Relaxed point defects in Pb2MgO5 (Cmcm)

Each is one defect in a periodic cell, named by the atoms that it adds and removes. Nearby atoms may have rearranged, and its site needn't be the most stable one. Unless it was free, the lattice is the bulk crystal's, which may come from another functional.

In in place of one Pb atom (InMg10O50Pb19, charge +1), loosely relaxed in r2SCAN:
80
Lattice="0 0 -10.4585 0 10.8121 0 10.2932 5.4061 0" pbc="T T T"
Pb 4.171 12.183 -9.816
Pb 2.063 6.793 -9.683
Pb 6.177 6.867 -9.71
Pb 8.256 12.299 -9.745
In 10.164 6.945 -9.565
O 4.112 7.497 -9.644
O 0.029 7.586 -9.649
O 8.194 7.603 -9.612
O 6.183 12.987 -9.598
O 1.92 4.647 -9.258
O 4.068 10.163 -9.256
O 10.044 15.714 -9.295
O 6.042 4.821 -9.214
O 8.184 10.259 -9.212
O 3.68 2.372 -8.026
Mg 6.345 3.433 -7.852
Mg 10.266 14.253 -7.859
O 0.094 2.607 -7.797
O 2.046 7.981 -7.847
O 6.149 8.008 -7.811
Mg 4.11 8.755 -7.838
Mg 8.192 8.822 -7.818
O 8.273 13.431 -7.839
Mg 1.959 3.455 -7.681
O 6.289 4.858 -6.465
O 4.135 10.226 -6.476
O 2.192 4.926 -6.44
O 0.06 10.307 -6.448
O 8.311 10.264 -6.442
O 6.093 13.006 -6.16
O 4.096 7.598 -5.981
O 8.234 7.615 -6.017
Pb 4.063 12.269 -6.007
Pb 8.194 12.307 -5.959
O 10.264 13.045 -5.997
O 2.037 2.237 -5.89
Pb 6.166 6.9 -5.937
Pb 10.268 6.928 -5.877
Pb 2.027 6.957 -5.908
O 4.135 3.261 -4.453
Pb 2.091 4.018 -4.491
Pb 6.156 3.971 -4.51
Pb 4.126 9.365 -4.492
Pb 8.235 9.39 -4.465
Pb 10.273 14.79 -4.494
O 0.007 3.297 -4.403
O 2.041 8.695 -4.409
O 6.187 8.669 -4.41
O 8.2 14.068 -4.438
O 1.918 6.035 -3.959
O 6.089 6.008 -3.989
O 4.044 11.413 -4.025
O 8.107 11.444 -3.992
O 10.169 6 -3.888
O 2.082 2.874 -2.652
Mg 0.088 2.097 -2.595
Mg 6.188 7.434 -2.599
Mg 2.053 7.458 -2.578
O 4.103 8.203 -2.624
O 8.256 8.237 -2.592
Mg 4.134 12.819 -2.626
Mg 8.213 12.877 -2.59
O 6.14 13.665 -2.586
O 10.284 13.716 -2.575
O 4.416 11.331 -1.289
O 1.039 0.634 -1.248
O 2.082 5.96 -1.206
O 6.28 5.97 -1.22
O 8.339 11.396 -1.236
Pb 1.991 3.91 -0.781
O 2.077 8.573 -0.754
O 6.167 8.612 -0.789
O 8.24 14.074 -0.772
O 4.032 3.158 -0.721
Pb 6.153 3.931 -0.701
O 10.253 8.529 -0.739
Pb 4.113 9.298 -0.745
Pb 8.216 9.349 -0.705
Pb 0.071 9.365 -0.676
O 1.738 1.281 -0.096

In in place of one Pb atom (InMg10O50Pb19, charge +3, atomic moments summing to 1.7 μB), loosely relaxed in r2SCAN:
80
Lattice="0 0 -10.4585 0 10.8121 0 10.2932 5.4061 0" pbc="T T T"
Pb 6.133 6.878 -9.685
Pb 4.32 12.193 -9.7
Pb 8.248 12.233 -9.672
Pb 2.08 6.783 -9.624
O 0.02 7.522 -9.603
O 4.09 7.537 -9.63
O 8.149 7.594 -9.579
In 10.075 6.91 -9.509
O 6.234 13.007 -9.533
O 0.002 10.307 -9.448
O 1.883 4.641 -9.28
O 6.036 4.821 -9.217
O 3.991 10.184 -9.238
O 8.193 10.2 -9.2
O 3.682 2.387 -7.98
O 0.144 2.58 -7.809
Mg 6.391 3.483 -7.82
O 2.037 8.001 -7.828
O 6.106 8.022 -7.795
Mg 0.014 8.846 -7.841
Mg 4.089 8.792 -7.797
Mg 8.104 8.83 -7.783
O 8.304 13.459 -7.837
Mg 1.973 3.473 -7.681
O 6.29 4.901 -6.454
O 2.171 4.967 -6.461
O 0.009 10.335 -6.475
O 8.257 10.318 -6.467
O 4.148 10.271 -6.449
O 6.099 13.056 -6.149
O 8.224 7.652 -6.03
Pb 4.073 12.304 -5.956
O 10.261 13.069 -5.972
O 2.039 2.263 -5.867
Pb 6.148 6.926 -5.912
Pb 2.026 6.978 -5.877
Pb 10.265 6.951 -5.887
O 4.082 7.641 -5.947
Pb 8.188 12.347 -5.938
Pb 2.099 4.043 -4.518
Pb 6.151 4.008 -4.501
O 10.273 8.764 -4.452
Pb 4.117 9.395 -4.475
Pb 8.201 9.427 -4.504
Pb 10.245 14.811 -4.509
O 4.14 3.278 -4.415
O 2.018 8.735 -4.382
O 6.185 8.68 -4.379
O 8.178 14.088 -4.408
O 6.095 6.031 -3.966
O 4.038 11.432 -3.976
O 8.058 11.453 -3.987
O 1.963 6.04 -3.941
O 10.176 6.031 -3.891
O 2.03 2.895 -2.655
Mg 10.271 7.649 -2.732
Mg 2.073 7.48 -2.59
Mg 6.16 7.456 -2.583
O 4.098 8.234 -2.606
O 8.293 8.287 -2.567
Mg 8.156 12.836 -2.577
Mg 4.159 12.854 -2.607
O 10.245 13.64 -2.616
O 6.12 13.681 -2.544
O 1.371 11.168 -1.696
O 2.065 6.023 -1.179
O 6.243 6.003 -1.199
O 4.367 11.367 -1.224
O 8.383 11.368 -1.188
Pb 2.002 3.989 -0.829
O 2.053 8.596 -0.768
O 6.162 8.634 -0.77
O 0.085 2.841 -0.698
O 3.987 3.129 -0.661
Pb 6.122 3.969 -0.705
Pb 4.115 9.295 -0.722
Pb 8.22 9.312 -0.683
O 1.925 11.629 -0.689
O 8.186 14.017 -0.743
Pb 10.268 14.488 -0.676

In in place of one Pb atom (InMg10O50Pb19, atomic moments summing to 0.9 μB), loosely relaxed in r2SCAN:
80
Lattice="0 0 -10.4585 0 10.8121 0 10.2932 5.4061 0" pbc="T T T"
In 0 1.523 -9.734
O 2.045 2.163 -9.686
Pb 2.071 6.86 -9.732
Pb 6.206 6.872 -9.734
O 0.001 7.569 -9.652
O 4.134 7.564 -9.663
O 8.25 7.569 -9.685
Pb 4.089 12.277 -9.735
Pb 8.222 12.264 -9.729
O 6.162 12.971 -9.665
O 10.291 15.709 -9.296
O 2.032 4.823 -9.205
O 6.158 4.822 -9.223
O 4.126 10.228 -9.221
O 8.245 10.228 -9.204
O 2.059 8.007 -7.853
Mg 0 8.826 -7.878
O 8.235 13.414 -7.854
O -0.001 2.576 -7.828
O 4.106 2.578 -7.833
Mg 2.023 3.347 -7.85
Mg 6.164 3.369 -7.848
O 6.187 7.985 -7.832
Mg 4.128 8.776 -7.847
Mg 8.267 8.753 -7.848
O 2.058 4.811 -6.468
O 6.181 4.815 -6.464
O 4.106 10.222 -6.463
O 8.236 10.218 -6.466
O 10.29 15.667 -6.437
O 0.001 7.595 -6.051
Pb -0.001 1.497 -5.964
O 2.061 2.152 -5.995
Pb 2.054 6.865 -5.974
Pb 6.168 6.863 -5.957
O 4.109 7.565 -6.024
O 8.233 7.556 -5.994
Pb 4.125 12.272 -5.957
Pb 8.239 12.273 -5.975
O 6.184 12.972 -6.024
Pb 6.181 3.945 -4.502
Pb 2.072 3.953 -4.502
Pb 4.114 9.351 -4.5
Pb 8.222 9.358 -4.502
Pb 10.291 14.732 -4.495
O 0 3.236 -4.446
O 4.124 3.245 -4.439
O 2.05 8.653 -4.434
O 6.168 8.652 -4.438
O 8.241 14.057 -4.437
O 2.038 6.001 -4.005
O 6.167 5.994 -3.994
O 4.127 11.4 -3.994
O 8.254 11.407 -4.006
O 0.005 0.564 -3.917
Mg -0.001 2.118 -2.613
O 2.059 2.836 -2.622
Mg 2.068 7.432 -2.611
Mg 6.178 7.447 -2.615
O 0 8.208 -2.606
O 4.112 8.23 -2.617
O 8.233 8.242 -2.621
Mg 8.227 12.837 -2.611
Mg 4.115 12.853 -2.616
O 6.18 13.634 -2.619
O 0.004 0.536 -1.347
O 2.072 5.978 -1.235
O 6.199 5.992 -1.241
O 4.107 11.399 -1.242
O 8.239 11.383 -1.234
O -0.001 3.206 -0.797
O 4.116 3.247 -0.805
O 2.063 8.639 -0.791
O 6.175 8.654 -0.805
O 8.227 14.042 -0.792
Pb 2.053 3.931 -0.704
Pb 6.168 3.947 -0.726
Pb 0 9.301 -0.711
Pb 8.239 9.336 -0.702
Pb 4.125 9.354 -0.724

In in place of one Pb atom (InMg10O50Pb19, charge +2, atomic moments summing to 0.9 μB), loosely relaxed in r2SCAN:
80
Lattice="0 0 -10.4585 0 10.8121 0 10.2932 5.4061 0" pbc="T T T"
Pb 4.253 12.196 -9.774
Pb 2.078 6.794 -9.665
Pb 6.153 6.87 -9.711
O 4.102 7.529 -9.654
Pb 8.245 12.258 -9.722
O 0.021 7.548 -9.636
O 8.172 7.599 -9.6
O 6.212 13.013 -9.577
In 10.115 6.911 -9.532
O 10.034 15.685 -9.369
O 1.881 4.648 -9.289
O 3.989 10.179 -9.26
O 5.99 4.824 -9.226
O 8.139 10.227 -9.216
O 3.704 2.391 -8.007
Mg 10.263 14.249 -7.853
O 0.114 2.595 -7.814
Mg 6.356 3.464 -7.845
O 2.032 7.996 -7.848
O 6.131 8.012 -7.813
Mg 4.099 8.777 -7.833
Mg 8.148 8.824 -7.807
O 8.278 13.438 -7.847
Mg 1.973 3.466 -7.698
O 2.208 4.947 -6.466
O 6.315 4.879 -6.461
O 4.18 10.249 -6.474
O 0.029 10.329 -6.462
O 8.293 10.294 -6.466
O 6.093 13.038 -6.149
O 4.081 7.621 -5.979
O 8.227 7.63 -6.019
Pb 4.065 12.284 -5.989
Pb 8.184 12.333 -5.957
O 10.255 13.064 -5.991
O 2.034 2.255 -5.892
Pb 6.15 6.91 -5.936
Pb 10.267 6.946 -5.88
Pb 2.016 6.968 -5.905
Pb 2.103 4.028 -4.518
Pb 6.154 3.983 -4.508
O 10.282 8.757 -4.454
Pb 4.115 9.381 -4.495
Pb 8.197 9.416 -4.502
Pb 10.261 14.813 -4.5
O 4.132 3.264 -4.433
O 2.024 8.706 -4.409
O 6.175 8.667 -4.406
O 8.197 14.082 -4.421
O 1.916 6.032 -3.962
O 6.052 6.015 -3.988
O 4.005 11.418 -4.009
O 8.045 11.451 -4.002
O 10.215 6.025 -3.866
O 2.029 2.872 -2.655
Mg 10.288 7.635 -2.711
Mg 6.166 7.44 -2.602
Mg 2.06 7.474 -2.598
O 4.092 8.222 -2.621
O 8.269 8.269 -2.606
Mg 4.148 12.811 -2.611
Mg 8.181 12.845 -2.589
O 6.129 13.671 -2.578
O 10.268 13.688 -2.592
O 4.517 11.349 -1.254
O 2.094 6 -1.208
O 6.307 5.98 -1.222
O 8.414 11.359 -1.222
O 1.534 11.248 -1.131
Pb 1.996 3.962 -0.824
O 2.054 8.587 -0.764
O 6.162 8.609 -0.789
Pb 4.11 9.324 -0.754
O 8.205 14.02 -0.774
O 0.014 2.946 -0.735
O 4.003 3.146 -0.715
Pb 6.13 3.949 -0.714
Pb 0.004 9.211 -0.672
Pb 8.22 9.311 -0.7
O 1.831 1.111 -0.004

In in place of one Pb atom (InMg20O100Pb39, charge -1), relaxed in r2SCAN:
160
Lattice="8.2346 0 10.4585 -8.2346 -10.8121 0 4.1173 -10.8121 -10.4585" pbc="T T T"
O -2.07 -19.449 -9.679
O 4.114 -11.373 -9.211
Mg -2.102 -18.273 -7.853
Mg 4.115 -12.829 -7.872
O -4.119 -19.043 -7.832
O 2.053 -13.634 -7.845
Mg -0.002 -12.847 -7.849
O -2.066 -16.807 -6.469
O 2.059 -16.809 -6.462
O -0.007 -11.4 -6.465
O 4.113 -11.411 -6.462
Pb 0.001 -20.158 -5.963
O -2.05 -19.467 -6.013
Pb -2.059 -14.76 -5.963
Pb 2.063 -14.759 -5.963
O 0 -14.061 -6.025
O 4.117 -14.061 -6.03
Pb -0.002 -9.347 -5.961
Pb 4.115 -9.348 -6
O 2.044 -8.652 -6.011
Pb -2.064 -17.685 -4.508
Pb 2.058 -17.681 -4.494
Pb -0.003 -12.276 -4.504
Pb 4.115 -12.267 -4.504
Pb 2.06 -6.87 -4.506
O -0.003 -18.372 -4.438
O -2.06 -12.972 -4.438
O 2.055 -12.972 -4.434
O 6.174 -12.973 -4.436
O -0.003 -7.56 -4.431
O 4.114 -7.558 -4.433
O -2.059 -15.633 -3.998
O 2.061 -15.628 -3.997
O -0.007 -10.226 -3.996
O 4.114 -10.212 -4.02
O 8.235 -10.224 -3.998
O 2.053 -4.818 -3.996
Mg 0.003 -19.583 -2.618
O 2.049 -18.807 -2.626
Mg -6.187 -14.175 -2.612
Mg -2.064 -14.182 -2.618
Mg 2.057 -14.186 -2.612
Mg 6.18 -14.186 -2.613
O -4.12 -13.395 -2.619
O -0.004 -13.399 -2.615
O 4.117 -13.397 -2.617
O 8.237 -13.397 -2.618
Mg -0.004 -8.773 -2.617
Mg 4.118 -8.775 -2.628
O -2.06 -7.993 -2.619
O 2.056 -7.995 -2.614
O 6.175 -7.996 -2.619
O -2.064 -15.633 -1.24
O 2.054 -15.642 -1.235
O 6.179 -15.643 -1.238
O -4.107 -10.223 -1.243
O -0.001 -10.226 -1.239
O 4.117 -10.228 -1.247
O 8.224 -10.224 -1.242
O -2.057 -4.826 -1.244
O 2.063 -4.827 -1.245
O 0.001 -18.366 -0.807
O 4.117 -18.371 -0.815
O -6.169 -12.98 -0.789
O -2.061 -12.97 -0.796
O 2.057 -12.969 -0.797
O 6.176 -12.971 -0.797
O -4.12 -7.554 -0.808
O -0.004 -7.565 -0.793
O 4.12 -7.567 -0.797
Pb 2.079 -17.701 -0.713
Pb 6.153 -17.701 -0.713
Pb -4.123 -12.268 -0.725
Pb -0.003 -12.274 -0.727
Pb 4.119 -12.275 -0.729
Pb 8.238 -12.27 -0.724
Pb -2.069 -6.871 -0.726
Pb 2.059 -6.872 -0.728
Pb 6.184 -6.872 -0.731
Pb -0.001 -1.398 -0.701
In 4.116 -20.156 0.719
Pb -2.065 -14.755 0.723
Pb 2.056 -14.759 0.722
Pb 6.179 -14.758 0.72
Pb -4.155 -9.337 0.724
Pb -0.012 -9.346 0.724
Pb 4.127 -9.347 0.718
Pb 8.269 -9.337 0.723
Pb -2.054 -3.939 0.718
Pb 2.052 -3.94 0.717
O -0.005 -14.056 0.791
O 4.116 -14.054 0.788
O 8.234 -14.06 0.794
O -2.073 -8.655 0.792
O 2.058 -8.659 0.79
O 6.187 -8.655 0.789
O 10.3 -8.637 0.78
O -0.001 -3.263 0.791
O 4.116 -3.25 0.795
O 2.058 -16.794 1.247
O 6.168 -16.793 1.248
O -4.109 -11.392 1.236
O 0 -11.396 1.236
O 4.114 -11.394 1.233
O 8.222 -11.391 1.237
O -2.06 -5.989 1.236
O 2.062 -5.992 1.232
O 6.172 -5.991 1.233
O -2.058 -13.631 2.613
O 2.057 -13.631 2.612
O 6.173 -13.631 2.614
Mg 0 -12.849 2.615
Mg 4.116 -12.85 2.61
O -4.123 -8.222 2.622
O -0.002 -8.222 2.608
O 4.122 -8.224 2.607
O 8.237 -8.222 2.623
Mg 10.329 -7.46 2.605
Mg -2.07 -7.444 2.612
Mg 2.06 -7.444 2.61
Mg 6.185 -7.444 2.611
O 2.061 -2.823 2.612
Mg 4.115 -2.034 2.611
O 2.056 -16.806 3.991
O -4.115 -11.401 3.994
O 0 -11.404 3.997
O 4.115 -11.398 3.99
O 2.058 -5.997 3.994
O 6.174 -5.99 3.991
O -0.001 -14.06 4.435
O 4.115 -14.06 4.431
O -2.057 -8.653 4.432
O 2.061 -8.653 4.426
O 6.174 -8.651 4.432
O 4.117 -3.249 4.433
Pb 2.055 -14.757 4.498
Pb -0.001 -9.35 4.492
Pb 4.118 -9.347 4.496
Pb 2.055 -3.946 4.495
Pb 6.176 -3.939 4.502
O 2.061 -12.971 6.019
Pb 0.001 -12.269 5.971
Pb 4.117 -12.276 5.954
O 0 -7.567 6.019
O 4.121 -7.563 6.012
Pb 2.056 -6.868 5.962
Pb 6.177 -6.865 5.956
O 6.174 -2.158 6.021
Pb 4.115 -1.462 5.957
O 0.005 -10.215 6.448
O 4.124 -10.225 6.458
O 2.06 -4.816 6.46
O 6.18 -4.816 6.464
Mg 4.114 -8.771 7.84
O 2.068 -7.995 7.829
Mg 6.187 -3.361 7.849
Mg 0.003 -8.788 7.859
O 8.235 -2.568 7.852
O 0.002 -10.208 9.219
O 6.169 -2.165 9.67

Bi in place of one Pb atom (BiMg10O50Pb19, charge +1), loosely relaxed in r2SCAN:
80
Lattice="0 0 -10.4585 0 10.8121 0 10.2932 5.4061 0" pbc="T T T"
Bi 0.001 1.501 -9.753
O 2.029 2.112 -9.678
Pb 6.153 6.849 -9.733
Pb 2.051 6.868 -9.722
O 8.267 7.516 -9.671
O 0 7.618 -9.655
O 4.105 7.564 -9.67
Pb 4.142 12.25 -9.737
Pb 8.241 12.273 -9.723
O 6.189 12.97 -9.673
O 2.052 4.801 -9.237
O 6.164 4.809 -9.228
O 4.116 10.213 -9.225
O 8.231 10.208 -9.236
O 10.29 15.701 -9.219
O 0.006 2.555 -7.89
O 4.101 2.568 -7.868
O 6.193 7.975 -7.863
Mg 2.073 3.371 -7.843
Mg 6.173 3.365 -7.848
O 2.056 7.992 -7.845
Mg 0 8.788 -7.833
Mg 4.12 8.771 -7.844
Mg 8.209 8.779 -7.842
O 8.238 13.399 -7.846
O 2.039 4.827 -6.476
O 6.162 4.818 -6.473
O 4.129 10.225 -6.47
O 8.248 10.234 -6.475
O 10.29 15.644 -6.461
O 2.042 2.167 -6.033
Pb 2.063 6.873 -5.953
Pb 6.181 6.859 -5.956
O 0.001 7.578 -6.02
O 4.127 7.568 -6.03
O 8.251 7.572 -6.038
Pb 4.11 12.268 -5.959
Pb 8.23 12.281 -5.956
O 6.165 12.976 -6.033
Pb 0 1.455 -5.922
Pb 6.169 3.944 -4.508
Pb 2.06 3.955 -4.512
Pb -0.001 9.343 -4.504
Pb 4.125 9.348 -4.506
Pb 8.234 9.36 -4.512
O 4.106 3.237 -4.441
O 6.188 8.641 -4.441
O 10.292 8.647 -4.442
O 2.064 8.65 -4.44
O 8.228 14.056 -4.441
O 0.001 0.57 -3.96
O 2.072 5.993 -3.992
O 6.196 5.989 -3.994
O 4.101 11.394 -3.997
O 8.225 11.399 -3.994
Mg 0.002 2.053 -2.626
O 2.038 2.841 -2.606
Mg 6.181 7.436 -2.615
Mg 2.065 7.453 -2.62
O 0.001 8.232 -2.62
O 4.127 8.232 -2.609
O 8.253 8.247 -2.604
Mg 4.113 12.842 -2.619
Mg 8.231 12.859 -2.623
O 6.167 13.636 -2.612
O 0.003 0.612 -1.208
O 2.034 6.016 -1.231
O 6.181 5.987 -1.235
O 4.125 11.394 -1.241
O 8.271 11.422 -1.233
O 4.104 3.226 -0.773
O 6.187 8.633 -0.77
O 2.051 8.67 -0.791
O 8.242 14.073 -0.791
Pb 6.172 3.937 -0.732
Pb 2.074 3.972 -0.749
O 10.291 8.626 -0.722
Pb 0 9.332 -0.739
Pb 4.121 9.349 -0.729
Pb 8.218 9.38 -0.746

Sb in place of one Pb atom (Mg10O50Pb19Sb, charge +1), loosely relaxed in r2SCAN:
80
Lattice="0 0 -10.4585 0 10.8121 0 10.2932 5.4061 0" pbc="T T T"
Sb 0.001 1.536 -9.77
O 1.942 2.046 -9.702
Pb 6.193 6.835 -9.742
Pb 2.05 6.877 -9.723
O 8.355 7.45 -9.697
O 4.122 7.548 -9.679
Pb 4.101 12.241 -9.74
Pb 8.246 12.281 -9.72
O 6.175 12.954 -9.68
O 0.002 7.683 -9.644
O 2.05 4.801 -9.233
O 6.148 4.798 -9.227
O 4.135 10.204 -9.227
O 8.229 10.205 -9.232
O 0 10.461 -9.195
O 0.002 2.478 -7.983
O 4.07 2.557 -7.883
Mg 2.042 3.352 -7.856
Mg 6.158 3.353 -7.851
O 2.063 8.006 -7.851
O 6.224 7.961 -7.882
Mg 4.136 8.76 -7.851
Mg 8.246 8.756 -7.856
O 8.229 13.412 -7.852
Mg 10.292 14.256 -7.854
O 2.02 4.824 -6.483
O 6.148 4.808 -6.473
O 4.143 10.215 -6.472
O 8.273 10.229 -6.484
O 10.287 15.643 -6.449
O 2.029 2.167 -6.048
Pb 2.058 6.876 -5.963
Pb 6.192 6.851 -5.964
O 4.136 7.561 -6.039
O 8.264 7.57 -6.049
Pb 4.098 12.259 -5.965
Pb 8.232 12.28 -5.965
O 6.154 12.967 -6.037
O 10.292 12.994 -6.029
Pb 0 1.448 -5.94
Pb 6.165 3.934 -4.508
Pb 2.05 3.958 -4.516
O 10.292 8.639 -4.454
Pb 0 9.346 -4.5
Pb 4.129 9.34 -4.507
Pb 8.242 9.363 -4.519
O 4.094 3.229 -4.44
O 2.066 8.647 -4.442
O 6.198 8.635 -4.44
O 8.227 14.049 -4.44
O 0.003 0.572 -3.957
O 2.068 5.999 -3.996
O 6.216 5.982 -3.999
O 4.079 11.388 -4
O 8.226 11.403 -3.996
Mg 0 2.041 -2.616
O 2.012 2.856 -2.595
Mg 6.194 7.426 -2.617
Mg 2.051 7.462 -2.616
O 4.134 8.225 -2.606
O 0.001 8.274 -2.598
O 8.279 8.261 -2.596
Mg 4.097 12.833 -2.618
Mg 8.243 12.864 -2.615
O 6.158 13.629 -2.606
O 1.996 6.019 -1.227
O 6.194 5.973 -1.241
O 4.113 11.381 -1.242
O 8.311 11.422 -1.226
O 0 0.692 -1.119
O 4.084 3.212 -0.764
O 6.208 8.619 -0.765
O 2.045 8.687 -0.779
O 8.249 14.09 -0.78
Pb 6.164 3.925 -0.725
Pb 2.058 3.97 -0.732
Pb 4.13 9.332 -0.724
Pb 0.001 9.404 -0.709
Pb 8.235 9.373 -0.73
O 0 3.195 -0.613

Li in place of one Mg atom (LiMg9O50Pb20, charge +1), loosely relaxed in r2SCAN:
80
Lattice="0 0 -10.4585 0 10.8121 0 10.2932 5.4061 0" pbc="T T T"
Pb 0.006 1.561 -9.658
O 2.07 2.181 -9.664
Pb 2.071 6.867 -9.72
Pb 6.172 6.852 -9.73
O 4.13 7.572 -9.716
Pb 4.115 12.264 -9.733
Pb 8.215 12.264 -9.72
O 6.16 12.978 -9.726
O 10.289 13.074 -9.693
O 8.233 7.552 -9.643
O 2.047 4.822 -9.236
O 6.178 4.809 -9.225
O 4.151 10.22 -9.226
O 8.238 10.214 -9.24
O 0.369 10.528 -8.486
O 8.151 13.321 -7.852
O 4.136 2.578 -7.846
Mg 2.1 3.398 -7.849
Mg 6.163 3.36 -7.846
O 2.14 7.915 -7.839
O 6.157 7.98 -7.846
O 10.291 8.171 -7.846
Li 0.006 8.546 -7.849
Mg 4.13 8.767 -7.846
Mg 8.189 8.802 -7.843
O 9.921 15.932 -7.212
O 2.05 4.81 -6.45
O 6.13 4.813 -6.465
O 4.109 10.216 -6.465
O 8.221 10.227 -6.455
O 2.059 2.147 -6.051
Pb 2.077 6.86 -5.968
Pb 6.178 6.856 -5.959
Pb 10.285 6.965 -6.036
O 4.134 7.571 -5.968
O 8.223 7.582 -6.029
O 0.003 7.667 -5.997
Pb 4.12 12.261 -5.963
Pb 8.219 12.274 -5.976
O 6.162 12.979 -5.973
Pb 2.049 3.939 -4.491
Pb 6.146 3.945 -4.505
Pb 0 9.219 -4.475
Pb 4.145 9.353 -4.499
Pb 8.237 9.354 -4.494
O 4.091 3.237 -4.417
O 6.194 8.649 -4.41
O 10.291 8.581 -4.434
O 2.06 8.669 -4.441
O 8.233 14.076 -4.45
O 0 0.463 -4.16
O 2.036 5.994 -4.002
O 6.216 5.986 -3.993
O 4.112 11.394 -3.995
O 8.282 11.406 -4.006
Mg 0 1.948 -2.618
O 2.025 2.785 -2.617
Mg 2.099 7.421 -2.617
Mg 6.186 7.433 -2.616
O 0 8.141 -2.616
O 4.11 8.225 -2.613
O 8.267 8.191 -2.618
Mg 4.104 12.84 -2.617
Mg 8.195 12.826 -2.617
O 6.181 13.63 -2.62
O 2.031 6.001 -1.23
O 6.185 5.988 -1.24
O 4.088 11.394 -1.241
O 8.261 11.401 -1.231
O 0.006 0.464 -1.075
O 0 3.177 -0.801
O 4.097 3.244 -0.822
O 6.201 8.641 -0.814
O 2.06 8.673 -0.783
Pb 0 9.22 -0.755
O 8.231 14.073 -0.793
Pb 6.147 3.948 -0.733
Pb 2.055 3.95 -0.742
Pb 8.241 9.345 -0.74
Pb 4.148 9.352 -0.73

Li in place of one Mg atom (LiMg9O50Pb20, charge +3), loosely relaxed in r2SCAN:
80
Lattice="0 0 -10.4585 0 10.8121 0 10.2932 5.4061 0" pbc="T T T"
Pb 2.054 6.892 -9.761
Pb 6.126 6.846 -9.722
Pb 10.288 6.964 -9.744
Pb 8.146 12.196 -9.724
Pb 4.098 12.297 -9.7
O 10.254 12.925 -9.696
O 6.141 13.001 -9.675
O 2.022 2.201 -9.597
O 8.223 7.499 -9.649
O 4.077 7.61 -9.567
O 6.174 4.824 -9.191
O 2.011 4.868 -9.191
O 8.294 10.162 -9.23
O 4.456 10.282 -9.219
O 0.275 10.172 -8.856
O 1.735 9.961 -8.616
O 1.956 8.648 -8.082
Li 10.007 13.841 -7.921
O 4.102 2.621 -7.805
Mg 2.09 3.443 -7.81
Mg 6.163 3.364 -7.823
O 6.177 7.986 -7.805
O 10.239 8.01 -7.831
Mg 8.162 8.765 -7.83
Mg 4.26 8.885 -7.84
O 8.144 13.291 -7.831
O 6.287 4.811 -6.438
O 1.9 4.882 -6.395
O 8.205 10.192 -6.429
O 4.021 10.262 -6.423
O 3.965 7.593 -6.175
O 2.025 2.22 -6.016
Pb 6.092 6.843 -5.963
O 8.203 7.533 -5.972
O 0.034 7.758 -6.042
Pb 8.196 12.251 -5.962
Pb 10.267 7.112 -5.908
Pb 4.111 12.308 -5.926
O 6.159 12.994 -5.949
Pb 2.012 6.891 -5.805
Pb 6.134 3.954 -4.471
O 6.108 8.622 -4.491
Pb 4.101 9.417 -4.461
Pb 8.162 9.361 -4.456
O 4.07 3.266 -4.437
Pb 2.043 3.967 -4.412
O 10.26 8.631 -4.36
O 2.035 8.679 -4.36
O 8.232 14.064 -4.41
Pb 10.261 14.602 -4.331
O 0.018 0.464 -4.199
O 5.944 6 -4.005
O 4.146 11.44 -3.962
O 8.314 11.416 -4.002
O 2.04 6.001 -3.901
O 2.022 2.794 -2.587
Mg 6.096 7.414 -2.603
Mg 10.275 7.386 -2.591
O 8.179 8.175 -2.626
O 4.102 8.279 -2.597
Mg 8.142 12.802 -2.574
Mg 4.076 12.855 -2.571
O 6.15 13.64 -2.602
Mg 2.115 7.443 -2.54
O 10.279 13.505 -2.529
O 2.127 5.981 -1.219
O 6.122 5.97 -1.229
O 8.049 11.346 -1.234
O 3.871 11.415 -1.191
O 10.233 5.874 -1.126
O 4.082 3.242 -0.756
O 6.146 8.593 -0.769
O 10.269 8.608 -0.82
O 2.053 8.667 -0.768
Pb 6.142 3.945 -0.7
Pb 2.044 3.955 -0.709
Pb 8.189 9.308 -0.731
Pb 4.132 9.401 -0.695
O 8.214 14.035 -0.748
Pb 10.267 14.628 -0.659
